Relaxed structures from a DFT study of CH3Cl adsorbed on Si-terminated Mo3Si(110)

They can include metastable forms and reference structures, such as a clean host or a free molecule. Learned potentials proposed many of the starting structures, and made any amorphous part.

A slab (CClH3Mo48Si24), relaxed in rev-vdW-DF2 with the first 32 atoms held:
77
Lattice="11.9807 0 0 -3.9936 11.2955 0 0 0 25" pbc="T T F"
Si 5.99 0 6
Si 9.984 1.412 6
Si 1.997 2.824 6
Si 5.99 4.236 6
Si -1.997 5.648 6
Si 1.997 7.06 6
Si 5.99 8.472 6
Si -1.997 9.884 6
Mo 0.499 0.706 6.865
Mo 3.494 0.706 6.865
Mo -0.499 3.53 6.865
Mo 8.486 3.53 6.865
Mo 4.493 6.354 6.865
Mo 7.488 6.354 6.865
Mo 0.499 9.178 6.865
Mo 3.494 9.178 6.865
Mo 7.987 0.706 7.729
Mo 5.99 2.118 7.729
Mo 3.994 3.53 7.729
Mo 1.997 4.942 7.729
Mo 0 6.354 7.729
Mo -1.997 7.766 7.729
Mo 7.987 9.178 7.729
Mo 5.99 10.589 7.729
Mo 1.498 2.118 8.594
Mo 10.483 2.118 8.594
Mo 6.489 4.942 8.594
Mo 9.485 4.942 8.594
Mo 2.496 7.766 8.594
Mo 5.491 7.766 8.594
Mo -1.498 10.589 8.594
Mo 1.498 10.589 8.594
Si 0.005 0.013 9.438
Si 3.986 1.396 9.437
Si 7.99 2.827 9.449
Si -0.011 4.222 9.435
Si 4.004 5.657 9.438
Si 7.978 7.045 9.435
Si 0.009 8.484 9.434
Si 3.981 9.871 9.437
Mo 9.412 0.633 10.314
Mo 6.552 0.795 10.331
Mo 5.447 3.437 10.314
Mo 2.555 3.615 10.316
Mo 1.437 6.268 10.316
Mo -1.439 6.437 10.318
Mo -2.557 9.091 10.316
Mo 6.55 9.262 10.316
Mo 1.991 0.7 11.158
Mo 0.001 2.119 11.156
Mo 9.98 3.528 11.167
Mo 7.987 4.937 11.166
Mo 5.991 6.355 11.156
Mo 3.99 7.758 11.158
Mo 1.993 9.173 11.158
Mo -0.003 10.584 11.158
Mo 4.432 2.038 12.079
Mo 0.453 4.876 12.103
Mo 3.53 5.004 12.107
Mo 8.44 7.7 12.103
Mo -0.449 7.837 12.098
Mo 4.437 10.506 12.079
Mo 7.534 10.644 12.107
Mo 7.552 2.209 12.22
Si 6.035 0.064 12.687
Si 9.958 1.326 12.668
Si 2.037 2.883 12.685
Si 5.918 4.182 12.668
Si -1.95 5.715 12.685
Si 1.95 6.994 12.688
Si 6.033 8.53 12.685
Si -2.043 9.817 12.688
Cl 7.575 2.243 14.922
H 9.567 3.534 15.097
H 8.083 4.561 15.098
C 8.554 3.655 15.494
H 8.536 3.626 16.587

A slab (CClH3Mo48Si24), relaxed in rev-vdW-DF2 with the first 32 atoms held:
77
Lattice="11.9807 0 0 -3.9936 11.2955 0 0 0 25" pbc="T T F"
Si 5.99 0 6
Si 9.984 1.412 6
Si 1.997 2.824 6
Si 5.99 4.236 6
Si -1.997 5.648 6
Si 1.997 7.06 6
Si 5.99 8.472 6
Si -1.997 9.884 6
Mo 0.499 0.706 6.865
Mo 3.494 0.706 6.865
Mo -0.499 3.53 6.865
Mo 8.486 3.53 6.865
Mo 4.493 6.354 6.865
Mo 7.488 6.354 6.865
Mo 0.499 9.178 6.865
Mo 3.494 9.178 6.865
Mo 7.987 0.706 7.729
Mo 5.99 2.118 7.729
Mo 3.994 3.53 7.729
Mo 1.997 4.942 7.729
Mo 0 6.354 7.729
Mo -1.997 7.766 7.729
Mo 7.987 9.178 7.729
Mo 5.99 10.589 7.729
Mo 1.498 2.118 8.594
Mo 10.483 2.118 8.594
Mo 6.489 4.942 8.594
Mo 9.485 4.942 8.594
Mo 2.496 7.766 8.594
Mo 5.491 7.766 8.594
Mo -1.498 10.589 8.594
Mo 1.498 10.589 8.594
Si 0.003 0.003 9.449
Si 3.983 1.399 9.434
Si 7.998 2.833 9.438
Si -0.009 4.222 9.434
Si 4.002 5.66 9.434
Si 7.973 7.047 9.437
Si 0.006 8.484 9.438
Si 3.987 9.867 9.437
Mo 9.442 0.612 10.316
Mo 6.55 0.791 10.315
Mo 5.43 3.444 10.316
Mo 2.555 3.613 10.319
Mo 1.437 6.267 10.316
Mo -1.437 6.438 10.316
Mo -2.57 9.104 10.312
Mo 6.552 9.267 10.333
Mo 1.993 0.707 11.164
Mo 0.002 2.116 11.163
Mo 9.986 3.534 11.156
Mo 7.983 4.935 11.159
Mo 5.985 6.349 11.158
Mo 3.991 7.759 11.159
Mo 1.993 9.172 11.158
Mo 0.003 10.592 11.153
Mo 4.445 2.052 12.102
Mo 7.522 2.18 12.108
Mo 0.453 4.874 12.103
Mo 3.542 5.008 12.1
Mo 8.429 7.685 12.079
Mo -0.451 7.819 12.106
Mo 4.432 10.506 12.08
Mo 7.561 10.692 12.223
Si 6.032 0.059 12.684
Si 9.91 1.366 12.665
Si 2.04 2.884 12.69
Si 5.942 4.171 12.688
Si -1.956 5.708 12.686
Si 1.951 6.992 12.688
Si 6.036 8.537 12.689
Si -2.017 9.801 12.658
Cl 7.622 11.058 14.867
H 7.714 8.759 15.467
H -2.646 9.548 15.575
C 8.268 9.644 15.801
H 8.089 9.866 16.857

A slab (CClH3Mo48Si24), relaxed in rev-vdW-DF2 with the first 32 atoms held:
77
Lattice="11.9807 0 0 -3.9936 11.2955 0 0 0 25" pbc="T T F"
Si 5.99 0 6
Si 9.984 1.412 6
Si 1.997 2.824 6
Si 5.99 4.236 6
Si -1.997 5.648 6
Si 1.997 7.06 6
Si 5.99 8.472 6
Si -1.997 9.884 6
Mo 0.499 0.706 6.865
Mo 3.494 0.706 6.865
Mo -0.499 3.53 6.865
Mo 8.486 3.53 6.865
Mo 4.493 6.354 6.865
Mo 7.488 6.354 6.865
Mo 0.499 9.178 6.865
Mo 3.494 9.178 6.865
Mo 7.987 0.706 7.729
Mo 5.99 2.118 7.729
Mo 3.994 3.53 7.729
Mo 1.997 4.942 7.729
Mo 0 6.354 7.729
Mo -1.997 7.766 7.729
Mo 7.987 9.178 7.729
Mo 5.99 10.589 7.729
Mo 1.498 2.118 8.594
Mo 10.483 2.118 8.594
Mo 6.489 4.942 8.594
Mo 9.485 4.942 8.594
Mo 2.496 7.766 8.594
Mo 5.491 7.766 8.594
Mo -1.498 10.589 8.594
Mo 1.498 10.589 8.594
Si 0.01 0.014 9.438
Si 3.984 1.399 9.437
Si 7.997 2.839 9.438
Si -0.01 4.223 9.438
Si 4.004 5.661 9.438
Si 7.978 7.046 9.439
Si 0.009 8.484 9.438
Si 3.985 9.869 9.437
Mo 9.424 0.622 10.316
Mo 6.55 0.792 10.314
Mo 5.432 3.444 10.318
Mo 2.556 3.615 10.317
Mo 1.437 6.269 10.318
Mo -1.437 6.44 10.32
Mo -2.555 9.093 10.318
Mo 6.55 9.262 10.319
Mo 1.997 0.706 11.163
Mo 0 2.118 11.163
Mo 9.983 3.53 11.164
Mo 7.987 4.941 11.164
Mo 5.99 6.353 11.164
Mo 3.993 7.766 11.162
Mo 1.997 9.18 11.159
Mo 0.002 10.591 11.159
Mo 4.449 2.05 12.105
Mo 7.527 2.172 12.108
Mo 0.451 4.874 12.104
Mo 3.541 5.005 12.105
Mo 8.441 7.702 12.106
Mo -0.453 7.832 12.108
Mo 4.445 10.528 12.103
Mo 7.534 10.656 12.104
Si 6.03 0.055 12.694
Si 9.937 1.348 12.688
Si 2.043 2.887 12.687
Si 5.945 4.17 12.689
Si -1.952 5.712 12.69
Si 1.951 6.994 12.685
Si 6.034 8.537 12.688
Si -2.04 9.822 12.688
H 3.302 9.034 14.721
Cl 1.373 10.136 15.563
C 2.919 9.237 15.73
H 2.711 8.301 16.258
H 3.619 9.861 16.295

A slab (CClH3Mo48Si24), relaxed in rev-vdW-DF2 with the first 32 atoms held:
77
Lattice="11.9807 0 0 -3.9936 11.2955 0 0 0 25" pbc="T T F"
Si 5.99 0 6
Si 9.984 1.412 6
Si 1.997 2.824 6
Si 5.99 4.236 6
Si -1.997 5.648 6
Si 1.997 7.06 6
Si 5.99 8.472 6
Si -1.997 9.884 6
Mo 0.499 0.706 6.865
Mo 3.494 0.706 6.865
Mo -0.499 3.53 6.865
Mo 8.486 3.53 6.865
Mo 4.493 6.354 6.865
Mo 7.488 6.354 6.865
Mo 0.499 9.178 6.865
Mo 3.494 9.178 6.865
Mo 7.987 0.706 7.729
Mo 5.99 2.118 7.729
Mo 3.994 3.53 7.729
Mo 1.997 4.942 7.729
Mo 0 6.354 7.729
Mo -1.997 7.766 7.729
Mo 7.987 9.178 7.729
Mo 5.99 10.589 7.729
Mo 1.498 2.118 8.594
Mo 10.483 2.118 8.594
Mo 6.489 4.942 8.594
Mo 9.485 4.942 8.594
Mo 2.496 7.766 8.594
Mo 5.491 7.766 8.594
Mo -1.498 10.589 8.594
Mo 1.498 10.589 8.594
Si 0.008 0.017 9.437
Si 3.988 1.399 9.438
Si 8 2.836 9.437
Si -0.009 4.224 9.434
Si 4.002 5.662 9.434
Si 7.977 7.05 9.438
Si 0.01 8.485 9.434
Si 3.992 9.88 9.449
Mo 9.421 0.617 10.333
Mo 6.564 0.778 10.316
Mo 5.431 3.445 10.315
Mo 2.557 3.616 10.316
Mo 1.439 6.271 10.319
Mo -1.436 6.44 10.316
Mo -2.556 9.093 10.316
Mo 6.534 9.272 10.312
Mo 2.002 0.712 11.159
Mo 0.003 2.124 11.158
Mo 9.989 3.535 11.159
Mo 7.991 4.948 11.158
Mo 5.989 6.351 11.154
Mo 3.992 7.769 11.164
Mo 1.999 9.176 11.163
Mo -0.003 10.587 11.156
Mo 4.446 2.066 12.108
Mo 7.546 2.203 12.079
Mo 0.452 4.875 12.1
Mo 3.54 5.008 12.102
Mo 8.452 7.703 12.106
Mo -0.451 7.832 12.103
Mo 7.545 10.671 12.079
Mo 4.421 10.488 12.223
Si 6.01 0.085 12.666
Si 9.938 1.348 12.688
Si 2.042 2.891 12.688
Si 5.948 4.177 12.684
Si -1.949 5.714 12.688
Si 1.954 6.999 12.69
Si 6.061 8.519 12.659
Si -2.04 9.825 12.686
Cl 4.107 10.32 14.87
H 6.311 11.007 15.432
H 6.1 9.222 15.599
C 5.66 10.204 15.796
H 5.4 10.334 16.851

A slab (CClH3Mo48Si24), relaxed in rev-vdW-DF2 with the first 32 atoms held:
77
Lattice="11.9807 0 0 -3.9936 11.2955 0 0 0 25" pbc="T T F"
Si 5.99 0 6
Si 9.984 1.412 6
Si 1.997 2.824 6
Si 5.99 4.236 6
Si -1.997 5.648 6
Si 1.997 7.06 6
Si 5.99 8.472 6
Si -1.997 9.884 6
Mo 0.499 0.706 6.865
Mo 3.494 0.706 6.865
Mo -0.499 3.53 6.865
Mo 8.486 3.53 6.865
Mo 4.493 6.354 6.865
Mo 7.488 6.354 6.865
Mo 0.499 9.178 6.865
Mo 3.494 9.178 6.865
Mo 7.987 0.706 7.729
Mo 5.99 2.118 7.729
Mo 3.994 3.53 7.729
Mo 1.997 4.942 7.729
Mo 0 6.354 7.729
Mo -1.997 7.766 7.729
Mo 7.987 9.178 7.729
Mo 5.99 10.589 7.729
Mo 1.498 2.118 8.594
Mo 10.483 2.118 8.594
Mo 6.489 4.942 8.594
Mo 9.485 4.942 8.594
Mo 2.496 7.766 8.594
Mo 5.491 7.766 8.594
Mo -1.498 10.589 8.594
Mo 1.498 10.589 8.594
Si 0.01 0.013 9.437
Si 3.984 1.398 9.438
Si 7.996 2.837 9.437
Si -0.009 4.223 9.438
Si 4.003 5.661 9.438
Si 7.978 7.046 9.438
Si 0.01 8.485 9.439
Si 3.983 9.869 9.438
Mo 9.424 0.62 10.313
Mo 6.55 0.79 10.318
Mo 5.431 3.445 10.317
Mo 2.555 3.614 10.318
Mo 1.437 6.269 10.32
Mo -1.438 6.437 10.318
Mo -2.556 9.092 10.318
Mo 6.548 9.262 10.317
Mo 1.996 0.706 11.163
Mo -0.002 2.116 11.159
Mo 9.983 3.527 11.159
Mo 7.987 4.941 11.163
Mo 5.99 6.354 11.163
Mo 3.994 7.766 11.164
Mo 1.998 9.178 11.164
Mo 0.001 10.59 11.164
Mo 4.449 2.053 12.105
Mo 7.537 2.182 12.105
Mo 0.452 4.876 12.108
Mo 3.542 5.009 12.104
Mo 8.439 7.7 12.104
Mo -0.454 7.829 12.106
Mo 4.455 10.536 12.108
Mo 7.53 10.656 12.102
Si 6.038 0.065 12.689
Si 9.944 1.357 12.692
Si 2.043 2.889 12.686
Si 5.946 4.172 12.687
Si -1.953 5.709 12.689
Si 1.951 6.996 12.69
Si 6.035 8.537 12.688
Si -2.043 9.82 12.687
H 0.689 0.994 14.792
Cl 10.84 2.296 15.568
C 0.08 0.984 15.704
H 11.528 0.032 15.804
H 0.694 1.184 16.588
